Relaxed point defects in Zn2As2O7 (C2/c)

Each is one defect in a periodic cell, named by the atoms that it adds and removes. Nearby atoms may have rearranged, and its site needn't be the most stable one. Unless it was free, the lattice is the bulk crystal's, which may come from another functional.

One O vacancy (As16O55Zn16), relaxed in r2SCAN:
87
Lattice="-3.8308 0 -9.2561 7.061 -8.3875 0.1291 -17.9527 0 -9.5143" pbc="T T T"
As -13.914 -8.366 -16.759
As -13.601 -4.126 -15.924
As -10.048 -8.345 -15.82
O -20.208 -0.095 -15.396
O -16.625 -4.314 -15.341
O -14.205 -2.776 -15.13
O -10.658 -7.004 -14.995
O -13.678 -5.505 -15.026
O -17.247 -1.336 -15.032
Zn -12.504 -6.842 -14.196
Zn -16.054 -2.628 -14.215
Zn -13.094 -1.515 -13.897
Zn -9.56 -5.749 -13.807
O -11.445 -5.569 -12.991
O -11.983 -2.845 -13.014
O -14.943 -1.373 -13.017
O -8.375 -7.024 -12.942
O -8.977 -4.073 -12.657
O -5.401 -8.305 -12.586
As -15.504 -0.026 -12.182
As -12.042 -4.248 -12.148
O -13.646 -4.792 -11.75
O -17.124 -0.557 -11.811
O -6.552 -4.681 -11.545
O -10.041 -0.494 -11.528
As -8.177 -4.186 -11.179
As -4.626 -8.379 -11.102
O -11.232 -4.142 -10.673
O -7.654 -8.297 -10.566
O -0.54 -8.26 -10.451
O -4.111 -4.108 -10.511
O -11.745 -7.058 -10.363
O -8.718 -5.55 -10.355
O -15.279 -2.877 -10.404
O -1.707 -5.592 -10.251
O -5.162 -1.393 -10.337
O -12.197 -1.328 -10.314
O -4.777 -6.999 -10.208
O -8.272 -2.824 -10.228
Zn -10.562 -5.761 -9.55
Zn -14.154 -1.537 -9.549
Zn -6.977 -1.548 -9.502
Zn -3.536 -5.796 -9.32
Zn -11.304 -2.745 -9.288
Zn -7.639 -6.839 -9.157
Zn -4.081 -2.661 -9.119
Zn -0.676 -6.864 -8.982
O -13.074 -2.829 -8.362
O -9.517 -7.002 -8.316
O -6.488 -5.507 -8.334
O -2.903 -1.336 -8.313
O -2.492 -7.105 -8.182
O 0.546 -5.533 -8.237
O -10.522 -4.215 -8.186
O -5.939 -2.801 -8.245
O -14.105 -0.087 -8.168
O -7.071 -0.15 -8.052
O -3.512 -4.304 -7.975
As -10.096 -0.189 -7.556
As -6.533 -4.138 -7.415
As 0.484 -4.19 -7.277
O -8.153 -3.577 -7.036
O 2.404 -7.873 -6.89
O -4.615 -7.822 -6.877
O -1.116 -3.654 -6.856
As -2.746 -4.161 -6.482
As 0.788 -8.377 -6.448
O -9.272 -0.104 -6.02
O -5.755 -4.276 -5.929
O -3.304 -2.781 -5.696
O 0.235 -7.005 -5.646
O -6.332 -1.328 -5.609
O -2.835 -5.491 -5.512
Zn -1.649 -6.875 -4.824
Zn -5.136 -2.632 -4.81
Zn -2.2 -1.551 -4.479
Zn 1.278 -5.746 -4.402
O -1.021 -2.869 -3.669
O 2.49 -7.053 -3.617
O -0.573 -5.59 -3.566
O -4.063 -1.375 -3.592
O 5.467 -8.288 -3.252
O 1.908 -4.088 -3.302
As -4.607 -0.005 -2.78
As -1.094 -4.226 -2.725
As -0.787 -0.03 -1.91
As 2.696 -4.244 -1.819
